Relaxed crystal structures

La4Sb3S (R-3m), relaxed in r2SCAN:
{"group": "R-3m", "cell": {"a": 4.532, "c": 44.141}, "sites": [["La", "6c", 0, 0, 0.1299], ["La", "6c", 0, 0, 0.3769], ["Sb", "3a", 0, 0, 0], ["Sb", "6c", 0, 0, 0.2458], ["S", "3b", 0, 0, 0.5]]}
